Relaxed structures from a DFT study of the reaction GaH(g) → GaH* (adsorption of a growth species) on clean GaN(11-20)

They can include metastable forms, forms that only their symmetry keeps from distorting, and reference structures, such as a clean host or a free molecule. Many lattices were held, and may come from another functional. Learned potentials proposed many of the starting structures, and made any amorphous part.

A slab (41 Ga, 17 H and 40 N atoms), relaxed in r2SCAN+rVV10 with the first 32 atoms held:
98
Lattice="11.0051 0 0 0 10.3482 0 0 0 22.5" pbc="T T F"
H 3.844 2.071 6
H 9.347 2.071 6
H 1.658 4.658 6
H 7.161 4.658 6
H 3.844 7.245 6
H 9.347 7.245 6
H 1.658 9.832 6
H 7.161 9.832 6
H 1.394 2.281 6.458
H 6.897 2.281 6.458
H 4.109 4.868 6.458
H 9.611 4.868 6.458
H 1.394 7.455 6.458
H 6.897 7.455 6.458
H 4.109 10.042 6.458
H 9.611 10.042 6.458
Ga 0.917 0 7.284
Ga 6.42 0 7.284
N 0.917 1.949 7.284
N 6.42 1.949 7.284
Ga 4.585 2.587 7.284
Ga 10.088 2.587 7.284
N 4.585 4.536 7.284
N 10.088 4.536 7.284
Ga 0.917 5.174 7.284
Ga 6.42 5.174 7.284
N 0.917 7.123 7.284
N 6.42 7.123 7.284
Ga 4.585 7.761 7.284
Ga 10.088 7.761 7.284
N 4.585 9.71 7.284
N 10.088 9.71 7.284
Ga 3.653 0.029 8.875
Ga 9.147 0.025 8.874
N 3.693 1.977 8.903
N 9.188 1.972 8.894
Ga 1.86 2.62 8.865
Ga 7.355 2.616 8.877
N 1.809 4.564 8.903
N 7.32 4.562 8.893
Ga 3.648 5.198 8.875
Ga 9.154 5.202 8.877
N 3.69 7.146 8.894
N 9.191 7.149 8.895
Ga 1.857 7.782 8.876
Ga 7.357 7.786 8.877
N 1.818 9.732 8.892
N 7.316 9.734 8.896
Ga 0.899 0.012 10.456
Ga 6.414 0.03 10.473
N 0.914 1.967 10.455
N 6.453 1.98 10.476
Ga 4.616 2.618 10.484
Ga 10.082 2.626 10.465
N 4.58 4.567 10.455
N 10.071 4.571 10.468
Ga 0.906 5.21 10.497
Ga 6.42 5.203 10.473
N 0.935 7.161 10.467
N 6.444 7.157 10.471
Ga 4.601 7.787 10.466
Ga 10.098 7.787 10.47
N 4.574 9.741 10.462
N 10.064 9.741 10.468
Ga 1.873 2.633 11.998
Ga 3.663 0.022 12.102
Ga 9.153 0.015 12.118
N 3.674 1.967 12.074
N 9.182 1.964 12.097
Ga 7.331 2.616 12.143
N 1.831 4.56 12.084
N 7.355 4.559 12.083
Ga 3.659 5.189 12.095
Ga 9.185 5.205 12.129
N 3.673 7.141 12.071
N 9.178 7.152 12.087
Ga 1.846 7.756 12.124
Ga 7.355 7.784 12.122
N 1.838 9.728 12.07
N 7.333 9.734 12.093
Ga 0.756 0.104 13.448
Ga 6.228 0.154 13.472
Ga 10.24 2.776 13.453
Ga 6.248 5.322 13.453
Ga 4.763 7.898 13.46
Ga 10.297 7.884 13.461
Ga 4.677 2.698 13.625
N 4.579 4.561 13.64
N 0.963 1.969 13.694
N 6.404 1.965 13.683
N 10.104 4.571 13.666
Ga 0.875 5.255 13.697
N 0.958 7.13 13.691
N 6.444 7.138 13.679
N 4.556 9.714 13.667
N 10.087 9.719 13.673
Ga 2.377 2.739 14.912
H 1.663 4.395 14.96

A slab (41 Ga, 17 H and 40 N atoms), relaxed in r2SCAN+rVV10 with the first 32 atoms held:
98
Lattice="11.0051 0 0 0 10.3482 0 0 0 22.5" pbc="T T F"
H 3.844 2.071 6
H 9.347 2.071 6
H 1.658 4.658 6
H 7.161 4.658 6
H 3.844 7.245 6
H 9.347 7.245 6
H 1.658 9.832 6
H 7.161 9.832 6
H 1.394 2.281 6.458
H 6.897 2.281 6.458
H 4.109 4.868 6.458
H 9.611 4.868 6.458
H 1.394 7.455 6.458
H 6.897 7.455 6.458
H 4.109 10.042 6.458
H 9.611 10.042 6.458
Ga 0.917 0 7.284
Ga 6.42 0 7.284
N 0.917 1.949 7.284
N 6.42 1.949 7.284
Ga 4.585 2.587 7.284
Ga 10.088 2.587 7.284
N 4.585 4.536 7.284
N 10.088 4.536 7.284
Ga 0.917 5.174 7.284
Ga 6.42 5.174 7.284
N 0.917 7.123 7.284
N 6.42 7.123 7.284
Ga 4.585 7.761 7.284
Ga 10.088 7.761 7.284
N 4.585 9.71 7.284
N 10.088 9.71 7.284
Ga 3.646 0.022 8.876
Ga 9.151 0.025 8.876
N 3.685 1.971 8.893
N 9.19 1.973 8.895
Ga 1.85 2.618 8.875
Ga 7.36 2.612 8.874
N 1.811 4.564 8.901
N 7.319 4.559 8.893
Ga 3.643 5.205 8.865
Ga 9.154 5.202 8.877
N 9.188 7.148 8.893
N 3.695 7.15 8.904
Ga 1.855 7.784 8.875
Ga 7.356 7.788 8.877
N 1.813 9.732 8.893
N 7.316 9.735 8.896
Ga 0.902 0.027 10.464
Ga 6.41 0.027 10.471
N 0.928 1.978 10.46
N 6.443 1.98 10.469
Ga 4.603 2.598 10.46
Ga 10.093 2.616 10.473
N 4.589 4.554 10.454
N 10.057 4.566 10.473
Ga 0.89 5.203 10.487
Ga 6.426 5.213 10.464
N 0.925 7.153 10.454
N 6.442 7.159 10.472
Ga 4.603 7.798 10.493
Ga 10.091 7.79 10.472
N 4.568 9.748 10.471
N 10.063 9.743 10.47
Ga 3.624 5.205 12.001
Ga 3.653 -0.001 12.124
Ga 9.155 0.02 12.123
N 3.664 1.969 12.076
N 9.17 1.97 12.092
Ga 1.837 2.612 12.099
Ga 7.35 2.602 12.118
N 1.826 4.555 12.071
N 7.331 4.55 12.091
Ga 9.184 5.202 12.141
N 3.674 7.144 12.084
N 9.161 7.146 12.085
Ga 1.842 7.774 12.093
Ga 7.334 7.794 12.131
N 1.831 9.727 12.069
N 7.327 9.741 12.092
Ga 6.27 5.351 13.443
Ga 0.738 0.137 13.456
Ga 6.212 0.135 13.465
Ga 4.729 2.708 13.463
Ga 10.275 2.743 13.469
Ga 10.286 7.895 13.452
Ga 0.847 5.262 13.642
N 0.949 7.134 13.645
N 0.942 1.952 13.662
N 6.408 1.968 13.673
N 4.532 4.574 13.694
N 10.105 4.554 13.679
N 6.412 7.151 13.671
Ga 4.65 7.856 13.68
N 4.547 9.716 13.694
N 10.07 9.712 13.674
H 2.008 4.918 14.947
Ga 3.479 5.875 14.896

A slab (41 Ga, 17 H and 40 N atoms), relaxed in r2SCAN+rVV10 with the first 32 atoms held:
98
Lattice="11.0051 0 0 0 10.3482 0 0 0 22.5" pbc="T T F"
H 3.844 2.071 6
H 9.347 2.071 6
H 1.658 4.658 6
H 7.161 4.658 6
H 3.844 7.245 6
H 9.347 7.245 6
H 1.658 9.832 6
H 7.161 9.832 6
H 1.394 2.281 6.458
H 6.897 2.281 6.458
H 4.109 4.868 6.458
H 9.611 4.868 6.458
H 1.394 7.455 6.458
H 6.897 7.455 6.458
H 4.109 10.042 6.458
H 9.611 10.042 6.458
Ga 0.917 0 7.284
Ga 6.42 0 7.284
N 0.917 1.949 7.284
N 6.42 1.949 7.284
Ga 4.585 2.587 7.284
Ga 10.088 2.587 7.284
N 4.585 4.536 7.284
N 10.088 4.536 7.284
Ga 0.917 5.174 7.284
Ga 6.42 5.174 7.284
N 0.917 7.123 7.284
N 6.42 7.123 7.284
Ga 4.585 7.761 7.284
Ga 10.088 7.761 7.284
N 4.585 9.71 7.284
N 10.088 9.71 7.284
Ga 3.646 0.027 8.875
Ga 9.153 0.025 8.876
N 3.688 1.973 8.895
N 9.19 1.972 8.894
Ga 1.855 2.614 8.876
Ga 7.358 2.619 8.872
N 1.815 4.561 8.895
N 7.314 4.566 8.899
Ga 3.648 5.198 8.877
Ga 9.15 5.203 8.873
N 3.684 7.147 8.894
N 9.197 7.151 8.903
Ga 1.851 7.788 8.878
Ga 7.362 7.785 8.867
N 1.815 9.735 8.896
N 7.318 9.732 8.894
N 6.418 7.149 10.45
Ga 0.912 0.03 10.474
Ga 6.404 0.037 10.457
N 0.942 1.982 10.47
N 6.434 1.983 10.459
Ga 4.592 2.617 10.471
Ga 10.105 2.613 10.464
N 4.559 4.567 10.471
N 10.081 4.565 10.454
Ga 0.917 5.205 10.475
Ga 6.4 5.192 10.489
N 0.949 7.156 10.479
Ga 4.581 7.794 10.465
Ga 10.116 7.792 10.488
N 4.564 9.744 10.472
N 10.077 9.743 10.464
Ga 7.36 7.794 12.02
Ga 3.653 0.02 12.124
Ga 9.169 0.016 12.111
N 3.669 1.966 12.087
N 9.176 1.967 12.073
Ga 1.847 2.615 12.122
Ga 7.359 2.615 12.095
N 1.839 4.564 12.093
N 7.329 4.557 12.075
Ga 3.675 5.194 12.133
Ga 9.153 5.189 12.077
N 3.68 7.144 12.099
N 9.17 7.144 12.076
Ga 1.83 7.786 12.146
N 1.836 9.731 12.091
N 7.338 9.733 12.066
Ga 6.253 0.163 13.446
Ga 4.782 7.904 13.448
Ga 0.721 0.145 13.461
Ga 4.756 2.74 13.465
Ga 10.261 2.739 13.46
Ga 0.73 5.338 13.464
N 6.479 7.122 13.637
Ga 10.17 7.873 13.636
N 0.929 1.963 13.673
N 6.44 1.971 13.657
N 4.584 4.555 13.68
N 10.056 4.558 13.656
Ga 6.355 5.159 13.659
N 0.9 7.148 13.685
N 4.593 9.712 13.679
N 10.059 9.73 13.673
Ga 8.042 6.877 14.884
H 7.366 5.112 15.02

A slab (41 Ga, 17 H and 40 N atoms), relaxed in r2SCAN+rVV10 with the first 32 atoms held:
98
Lattice="11.0051 0 0 0 10.3482 0 0 0 22.5" pbc="T T F"
H 3.844 2.071 6
H 9.347 2.071 6
H 1.658 4.658 6
H 7.161 4.658 6
H 3.844 7.245 6
H 9.347 7.245 6
H 1.658 9.832 6
H 7.161 9.832 6
H 1.394 2.281 6.458
H 6.897 2.281 6.458
H 4.109 4.868 6.458
H 9.611 4.868 6.458
H 1.394 7.455 6.458
H 6.897 7.455 6.458
H 4.109 10.042 6.458
H 9.611 10.042 6.458
Ga 0.917 0 7.284
Ga 6.42 0 7.284
N 0.917 1.949 7.284
N 6.42 1.949 7.284
Ga 4.585 2.587 7.284
Ga 10.088 2.587 7.284
N 4.585 4.536 7.284
N 10.088 4.536 7.284
Ga 0.917 5.174 7.284
Ga 6.42 5.174 7.284
N 0.917 7.123 7.284
N 6.42 7.123 7.284
Ga 4.585 7.761 7.284
Ga 10.088 7.761 7.284
N 4.585 9.71 7.284
N 10.088 9.71 7.284
Ga 3.648 0.027 8.875
Ga 9.15 0.032 8.872
N 3.687 1.974 8.895
N 9.194 1.979 8.899
Ga 1.854 2.612 8.877
Ga 7.357 2.616 8.873
N 1.818 4.56 8.894
N 7.31 4.564 8.904
Ga 3.651 5.201 8.878
Ga 9.145 5.198 8.866
N 3.688 7.148 8.896
N 9.189 7.145 8.894
Ga 1.856 7.789 8.876
Ga 7.354 7.786 8.877
N 1.814 9.735 8.896
N 7.317 9.733 8.894
N 10.089 4.563 10.449
Ga 0.91 0.031 10.471
Ga 6.402 0.026 10.464
N 0.943 1.981 10.471
N 6.426 1.978 10.453
Ga 4.585 2.618 10.474
Ga 10.107 2.606 10.487
N 4.552 4.569 10.479
Ga 0.92 5.208 10.464
Ga 6.391 5.205 10.488
N 0.938 7.158 10.472
N 6.43 7.156 10.465
Ga 4.59 7.791 10.474
Ga 10.103 7.799 10.457
N 4.561 9.744 10.469
N 10.074 9.744 10.459
Ga 9.146 5.209 12.018
Ga 3.655 0.029 12.12
Ga 9.149 0.028 12.094
N 3.662 1.978 12.091
N 9.178 1.97 12.072
Ga 1.827 2.609 12.132
Ga 7.354 2.603 12.075
N 1.82 4.559 12.099
N 7.336 4.558 12.076
Ga 3.671 5.201 12.146
N 3.665 7.146 12.092
N 9.168 7.148 12.066
Ga 1.848 7.782 12.124
Ga 7.337 7.778 12.113
N 1.833 9.728 12.088
N 7.331 9.729 12.073
Ga 0.716 5.318 13.449
Ga 10.253 7.926 13.447
Ga 0.747 0.154 13.466
Ga 6.246 0.154 13.459
Ga 4.771 2.752 13.461
Ga 4.779 7.909 13.462
N 10.023 4.534 13.636
Ga 6.333 5.285 13.642
N 0.92 1.97 13.68
N 6.451 1.973 13.655
Ga 10.155 2.573 13.652
N 4.598 4.561 13.685
N 0.908 7.126 13.679
N 6.445 7.143 13.674
N 4.573 9.727 13.673
N 10.068 9.735 13.657
Ga 8.447 4.271 14.864
H 9.134 2.525 15.012
